Relaxed structures: Na2Al2Po3Te

In Na2Al2Po3Te, a fraction x of the Na atoms was replaced by K. Every composition used one cell of 8 atoms with 2 of these sites, and the atoms and the lattice relaxed.

Na2Al2Po3Te (Fmm2), relaxed in HSE06 (our DFT code):
{"group": "Fmm2", "cell": {"a": 6.971, "b": 11.916, "c": 11.893}, "sites": [["Al", "8d", 0.2475, 0, 0.0019], ["Na", "8b", 0.25, 0.25, 0.2495], ["Po", "4a", 0, 0, 0.8236], ["Po", "8c", 0, 0.1761, 0.5015], ["Te", "4a", 0, 0, 0.1709]]}

Na2Al2Po3Te (Fmm2), relaxed in r2SCAN+SOC (our DFT code):
{"group": "Fmm2", "cell": {"a": 7.044, "b": 11.968, "c": 11.948}, "sites": [["Al", "8d", 0.2466, 0, 0.0022], ["Na", "8b", 0.25, 0.25, 0.2491], ["Po", "4a", 0, 0, 0.8233], ["Po", "8c", 0, 0.176, 0.5016], ["Te", "4a", 0, 0, 0.1709]]}

Na2Al2Po3Te (Fmm2), relaxed in MS1 (VASP):
{"group": "Fmm2", "cell": {"a": 6.958, "b": 11.868, "c": 11.947}, "sites": [["Al", "8d", 0.2477, 0, 0.4942], ["Na", "8b", 0.25, 0.25, 0.2594], ["Po", "4a", 0, 0, 0.6728], ["Po", "8c", 0, 0.178, 0.9978], ["Te", "4a", 0, 0, 0.3243]]}

Na2Al2Po3Te (Fmm2), relaxed in revPBE0 (VASP):
{"group": "Fmm2", "cell": {"a": 7.002, "b": 12.029, "c": 12.017}, "sites": [["Al", "8d", 0.2475, 0, 0.0018], ["Na", "8b", 0.25, 0.25, 0.2494], ["Po", "4a", 0, 0, 0.8257], ["Po", "8c", 0, 0.1742, 0.5014], ["Te", "4a", 0, 0, 0.1692]]}

Na2Al2Po3Te (Fmm2), relaxed in LDA (CP2K):
{"group": "Fmm2", "cell": {"a": 6.875, "b": 11.698, "c": 11.667}, "sites": [["Al", "8d", 0.2472, 0, 0.0017], ["Na", "8b", 0.25, 0.25, 0.2498], ["Po", "4a", 0, 0, 0.8202], ["Po", "8c", 0, 0.1792, 0.501], ["Te", "4a", 0, 0, 0.1749]]}

KNaAl2Po3Te (C2), relaxed in PBEsol (our DFT code):
{"group": "C2", "cell": {"a": 6.982, "b": 12.011, "c": 6.893, "beta": 119.91}, "sites": [["Al", "4c", 0.2478, 0.4982, 0.5014], ["K", "2a", 0, 0.2503, 0], ["Na", "2a", 0, 0.7505, 0], ["Po", "2b", 0, 0.6761, 0.5], ["Po", "4c", 0.1752, 0.9985, 0.8528], ["Te", "2b", 0, 0.3297, 0.5]]}

KNaAl2Po3Te (C2), relaxed in r2SCAN (our DFT code):
{"group": "C2", "cell": {"a": 7.064, "b": 12.25, "c": 7.03, "beta": 119.65}, "sites": [["Al", "4c", 0.2478, 0.4984, 0.501], ["K", "2a", 0, 0.2501, 0], ["Na", "2a", 0, 0.7508, 0], ["Po", "2b", 0, 0.6712, 0.5], ["Po", "4c", 0.1699, 0.9981, 0.8422], ["Te", "2b", 0, 0.3348, 0.5]]}

KNaAl2Po3Te (C2), relaxed in r2SCAN+SOC (our DFT code):
{"group": "C2", "cell": {"a": 7.117, "b": 12.25, "c": 7.038, "beta": 119.87}, "sites": [["Al", "4c", 0.2473, 0.4981, 0.5013], ["K", "2a", 0, 0.25, 0], ["Na", "2a", 0, 0.7514, 0], ["Po", "2b", 0, 0.6719, 0.5], ["Po", "4c", 0.1702, 0.998, 0.8435], ["Te", "2b", 0, 0.3344, 0.5]]}

KNaAl2Po3Te (C2), relaxed in revPBE0 (VASP):
{"group": "C2", "cell": {"a": 7.086, "b": 12.409, "c": 7.089, "beta": 119.4}, "sites": [["Al", "4c", 0.2479, 0.4984, 0.501], ["K", "2a", 0, 0.2501, 0], ["Na", "2a", 0, 0.7511, 0], ["Po", "2b", 0, 0.6684, 0.5], ["Po", "4c", 0.1672, 0.9982, 0.8374], ["Te", "2b", 0, 0.3374, 0.5]]}

KNaAl2Po3Te (C2), relaxed in LDA (CP2K):
{"group": "C2", "cell": {"a": 6.925, "b": 11.879, "c": 6.851, "beta": 119.94}, "sites": [["Al", "4c", 0.2478, 0.4981, 0.5011], ["K", "2a", 0, 0.2502, 0], ["Na", "2a", 0, 0.7517, 0], ["Po", "2b", 0, 0.6758, 0.5], ["Po", "4c", 0.1752, 0.9988, 0.8516], ["Te", "2b", 0, 0.3286, 0.5]]}

K2Al2Po3Te (Fmm2), relaxed in PBEsol (our DFT code):
{"group": "Fmm2", "cell": {"a": 7.034, "b": 12.172, "c": 12.297}, "sites": [["Al", "8d", 0.2473, 0, 0.4983], ["K", "8b", 0.25, 0.25, 0.2502], ["Po", "4a", 0, 0, 0.6711], ["Po", "8c", 0, 0.1724, 0.9987], ["Te", "4a", 0, 0, 0.3345]]}

K2Al2Po3Te (Fmm2), relaxed in r2SCAN (our DFT code):
{"group": "Fmm2", "cell": {"a": 7.113, "b": 12.443, "c": 12.529}, "sites": [["Al", "8d", 0.2474, 0, 0.9985], ["K", "8b", 0.25, 0.25, 0.2501], ["Po", "4a", 0, 0, 0.1668], ["Po", "8c", 0, 0.1674, 0.4985], ["Te", "4a", 0, 0, 0.839]]}

K2Al2Po3Te (Fmm2), relaxed in r2SCAN+SOC (our DFT code):
{"group": "Fmm2", "cell": {"a": 7.168, "b": 12.434, "c": 12.529}, "sites": [["Al", "8d", 0.2467, 0, 0.9981], ["K", "8b", 0.25, 0.25, 0.2503], ["Po", "4a", 0, 0, 0.1674], ["Po", "8c", 0, 0.168, 0.4986], ["Te", "4a", 0, 0, 0.8385]]}

K2Al2Po3Te (Fmm2), relaxed in MS1 (VASP):
{"group": "Fmm2", "cell": {"a": 7.141, "b": 12.501, "c": 12.662}, "sites": [["Al", "8d", 0.248, 0, 0.9985], ["K", "8b", 0.25, 0.25, 0.2501], ["Po", "4a", 0, 0, 0.1647], ["Po", "8c", 0, 0.1668, 0.4985], ["Te", "4a", 0, 0, 0.841]]}

K2Al2Po3Te (Fmm2), relaxed in LDA (CP2K):
{"group": "Fmm2", "cell": {"a": 6.969, "b": 12.035, "c": 12.097}, "sites": [["Al", "8d", 0.2475, 0, 0.4985], ["K", "8b", 0.25, 0.25, 0.2503], ["Po", "4a", 0, 0, 0.6722], ["Po", "8c", 0, 0.1728, 0.9989], ["Te", "4a", 0, 0, 0.3326]]}
